Relaxed structures from a DFT study of these cases:
- an O vacancy near the interface of amorphous HfO2 on amorphous InGa3Zn2O8
- an O vacancy with added F near the interface of amorphous HfO2 on amorphous InGa3Zn2O8

They can include metastable forms and reference structures, such as a clean host or a free molecule. Learned potentials proposed many of the starting structures, and made any amorphous part.

A periodic cell (Ga30Hf40In10O160Zn20), relaxed in r2SCAN:
260
Lattice="11 0 0 0 11 0 0 0 25.96" pbc="T T T"
Ga 0.865 4.826 0.198
O 0.634 1.315 0.362
Ga 1.817 9.328 0.544
O 4.524 5.712 0.713
O 4.282 10.974 0.655
O 0.561 8.005 0.797
O 3.465 8.436 0.894
Zn 4.765 1.874 0.986
O 10.263 5.809 0.954
In 9.73 2.427 1.084
O 7.671 9.951 1.319
Zn 7.27 0.844 1.707
O 1.831 5.49 1.681
O 7.179 5.848 1.699
Zn 7.076 7.953 1.79
In 9.768 9.812 1.821
O 1.028 10.341 1.921
Ga 1.395 1.277 2.116
O 6.215 2.606 2.135
Zn 5.713 4.559 2.085
Ga 4.497 9.761 2.088
O 3.151 2.012 2.173
Ga 0.504 6.758 2.269
O 9.037 7.777 2.316
O 0.583 3.022 2.369
In 3.463 6.758 2.442
O 9.329 0.852 2.465
Ga 8.89 5.588 2.523
O 8.885 3.703 2.552
Zn 2.633 3.825 2.701
O 5.224 8.066 2.853
O 5.753 0.049 2.981
O 1.703 7.845 3.15
O 4.234 4.907 3.369
O 3.33 10.148 3.468
Zn 7.548 2.838 3.631
O 10.58 5.785 3.559
Zn 4.035 0.991 3.707
Ga 1.488 9.652 3.724
Ga 0.159 4.056 3.876
O 10.291 9.636 3.973
O 1.158 0.745 4.05
O 8.156 6.05 4.27
In 10.066 0.789 4.499
In 9.05 7.944 4.479
Ga 6.73 10.644 4.467
O 1.892 4.267 4.553
Ga 5.427 7.882 4.712
O 7.088 8.879 4.68
O 7.992 0.985 4.92
O 3.456 6.911 4.876
O 10.231 2.958 5.021
O 6.575 3.563 5.078
Ga 3.45 5.063 5.156
O 3.658 1.964 5.26
Ga 7.193 5.191 5.532
O 1.603 9.327 5.587
O 5.872 6.434 5.713
O 5.844 0.235 5.968
In 1.879 1.236 6.015
Ga 2.745 8.038 6.129
Zn 5.032 2.908 6.153
O 4.561 8.699 6.345
O 9.719 7.902 6.445
O 10.789 0.321 6.539
Zn 0.004 9.311 6.691
Ga 7.413 1.119 6.759
Ga 10.422 3.405 6.792
O 4.048 4.534 6.832
Ga 4.722 10.388 7.125
O 1.028 2.648 7.306
O 7.908 5.202 7.257
O 10.506 5.154 7.276
O 3.009 0.018 7.398
Zn 5.637 7.228 7.413
O 9.049 2.321 7.534
O 6.264 2.334 7.559
Ga 9.08 6.632 7.615
O 2.008 7.461 7.712
O 8.274 10.751 7.75
Ga 9.884 0.633 8.177
O 7.373 7.662 8.224
Zn 0.89 5.91 8.259
In 7.659 3.615 8.647
O 5.747 10.438 8.634
O 0.372 9.826 8.656
Ga 4.169 4.683 8.764
O 4.506 6.668 8.875
Ga 7.409 9.435 8.856
Ga 2.174 10.353 8.91
Zn 1.73 2.67 9.023
Zn 5.389 1.586 9.189
O 3.723 2.904 9.174
O 10.167 6.914 9.197
Ga 2.817 7.417 9.459
O 5.978 4.64 9.573
O 2.325 5.495 9.582
O 3.439 9.201 9.602
O 1.911 0.801 9.966
O 9.863 1.002 9.995
O 7.142 2.049 10.039
Ga 10.687 8.703 10.012
O 8.908 9.324 10.115
In 6.266 6.658 10.2
O 8.83 4.177 10.415
O 6.374 8.842 10.486
O 1.308 7.869 10.61
O 1.052 3.18 10.741
Ga 9.506 5.89 10.663
Ga 4.839 9.939 10.698
O 4.763 0.766 10.8
Ga 8.279 0.952 10.99
Zn 0.44 0.452 11.108
O 8.097 6.869 11.185
In 3.218 2.03 11.276
Ga 1.76 4.847 11.361
Zn 7.141 3.48 11.48
O 3.429 4.068 11.732
O 10.943 5.407 11.673
Ga 7.915 8.802 11.682
O 4.98 6.763 11.856
O 0.025 9.614 11.865
In 10.181 3.193 12.036
O 7.64 10.677 12.151
O 4.526 9.506 12.447
O 8.241 2.124 12.479
Ga 4.628 5.141 12.519
Ga 1.089 8.087 12.519
O 10.812 1.268 12.722
O 2.066 6.377 12.836
O 6.151 4.184 12.866
O 2.595 0.985 12.957
Zn 5.639 8.118 13.199
O 1.087 3.705 13.34
O 7.551 8.258 13.393
Zn 10.258 10.448 13.445
O 10.544 7.458 13.462
O 9.5 4.389 13.708
Zn 3.398 10.33 13.669
Hf 0.202 5.555 13.864
Hf 7.231 0.778 14
O 2.064 8.7 14.08
Hf 1.272 1.901 14.162
O 5.481 1.941 14.39
O 4.296 5.28 14.388
Zn 8.861 7.431 14.546
Hf 3.154 6.979 14.709
O 8.786 10.643 14.683
Hf 5.719 3.934 14.902
O 4.891 8.002 14.981
O 0.451 10.973 15.112
O 8.07 2.099 15.346
O 10.632 2.393 15.349
O 1.659 5.71 15.341
O 6.043 10.65 15.307
O 2.6 2.372 15.613
O 7.228 4.958 15.631
O 3.252 10.669 15.585
Hf 9.198 3.938 15.713
O 10.097 5.866 15.653
Hf 9.665 0.836 16.079
Hf 4.593 1.13 16.095
O 7.9 7.744 16.236
Hf 1.538 9.567 16.174
Hf 6.142 8.892 16.453
O 2.661 7.724 16.604
O 5.006 3.301 16.651
O 10.974 8.115 16.671
O 0.126 4.033 17.066
Hf 0.71 6.223 17.053
Hf 1.943 3.072 17.359
O 5.452 7.181 17.504
O 10.18 10.404 17.485
O 5.939 1.102 17.617
O 8.609 4.385 17.606
Hf 7.055 5.802 17.61
Hf 9.193 8.53 17.741
O 7.549 9.756 17.821
O 9.411 1.84 17.875
O 2.14 10.083 17.942
O 3.469 1.808 18.007
O 2.299 4.944 18.045
O 4.986 9.639 18.032
Hf 3.693 8.053 18.432
O 0.954 1.763 18.56
Hf 5.33 2.805 18.71
O 8.295 6.916 18.716
Hf 10.077 3.638 18.845
O 6.087 4.688 18.89
O 10.784 5.77 18.881
O 1.67 7.54 19.018
Hf 10.116 0.449 19.224
Hf 6.442 10.915 19.237
Hf 2.704 0.448 19.38
O 10.17 8.469 19.538
O 3.861 6.472 19.736
O 6.958 2.07 19.77
Hf 1.777 5.662 19.936
O 4.673 0.9 20.04
O 3.259 9.423 20.126
O 8.409 10.78 20.114
O 8.844 4.523 20.186
O 0.786 10.819 20.237
O 0.764 3.898 20.269
O 4.342 3.458 20.407
Hf 9.486 6.476 20.431
O 9.841 2.106 20.469
Hf 0.977 8.791 20.54
O 6.177 9.724 20.965
O 2.398 1.669 21.113
Hf 4.686 5.321 21.239
Hf 7.685 3.205 21.255
O 0.41 6.795 21.28
O 8.095 7.673 21.314
Hf 0.567 2.303 21.515
O 6.646 4.896 21.804
O 2.636 5.555 21.774
Hf 8.144 9.614 21.812
Hf 4.39 9.036 21.873
Hf 4.264 1.995 21.965
O 5.312 7.168 22.048
O 10.299 9.458 21.953
O 2.297 8.42 22.175
O 9.134 5.65 22.421
O 6.266 2.13 22.49
O 4.224 10.955 22.519
O 4.254 3.959 22.9
Hf 7.253 6.642 22.905
O 8.716 2.796 22.959
O 0.475 3.477 23.112
Hf 1.625 6.754 23.099
O 0.449 0.924 23.211
O 7.256 8.66 23.497
O 8.687 10.748 23.501
Hf 10.683 10.147 23.759
Hf 9.643 4.383 23.89
O 3.175 1.707 24.027
O 0.314 8.184 23.976
O 4.301 8.916 24.018
Hf 7.12 2.171 24.399
O 5.813 5.92 24.436
O 3.117 6.342 24.398
O 0.315 5.775 24.524
Hf 1.272 2.173 24.649
Hf 3.921 10.856 24.555
O 6.075 0.282 24.675
O 8.511 6.482 24.688
Hf 4.147 4.449 24.798
O 1.918 10.264 24.94
O 8.024 3.895 25.077
Hf 7.499 9.933 25.147
Hf 4.656 7.43 25.336
O 5.426 2.97 25.394
Hf 10.181 7.338 25.406
O 10.675 3.479 25.52
O 2.33 3.811 25.476
O 9.604 9.394 25.528
Zn 7.199 5.465 25.802
O 8.214 1.251 25.884
O 6.32 8.337 25.951
